Relaxed crystal structures

Na2Pb(CO3)2 (R-3), relaxed in r2SCAN:
{"group": "R-3", "cell": {"a": 5.106, "c": 18.995}, "sites": [["Na", "6c", 0, 0, 0.1827], ["Pb", "3a", 0, 0, 0], ["C", "6c", 0, 0, 0.4242], ["O", "18f", 0.0255, 0.2645, 0.5754]]}

Na2PbO3 (C2/c), relaxed in r2SCAN:
{"group": "C2/c", "cell": {"a": 5.887, "b": 9.822, "c": 5.655, "beta": 111.09}, "sites": [["Pb", "4e", 0, 0.091, 0.25], ["Na", "4e", 0, 0.4174, 0.25], ["Na", "4e", 0, 0.7432, 0.25], ["O", "4d", 0.25, 0.25, 0.5], ["O", "8f", 0.2847, 0.5738, 0.4861]]}

Na2PbO3 (Immm), relaxed in r2SCAN:
{"group": "Immm", "cell": {"a": 3.286, "b": 10.21, "c": 4.518}, "sites": [["Pb", "2a", 0, 0, 0], ["Na", "4g", 0, 0.3296, 0], ["O", "2c", 0.5, 0.5, 0], ["O", "4h", 0, 0.3556, 0.5]]}

Li2PbO3 (Immm), relaxed in r2SCAN:
{"group": "Immm", "cell": {"a": 3.184, "b": 9.283, "c": 4.305}, "sites": [["Pb", "2a", 0, 0, 0], ["Li", "4g", 0, 0.3316, 0], ["O", "2c", 0.5, 0.5, 0], ["O", "4h", 0, 0.3388, 0.5]]}

Na4CO4 (I-42m), relaxed in r2SCAN:
{"group": "I-42m", "cell": {"a": 7.371, "c": 4.732}, "sites": [["Na", "8i", 0.1737, 0.1737, 0.3491], ["C", "2a", 0, 0, 0], ["O", "8i", 0.112, 0.112, 0.8296]]}
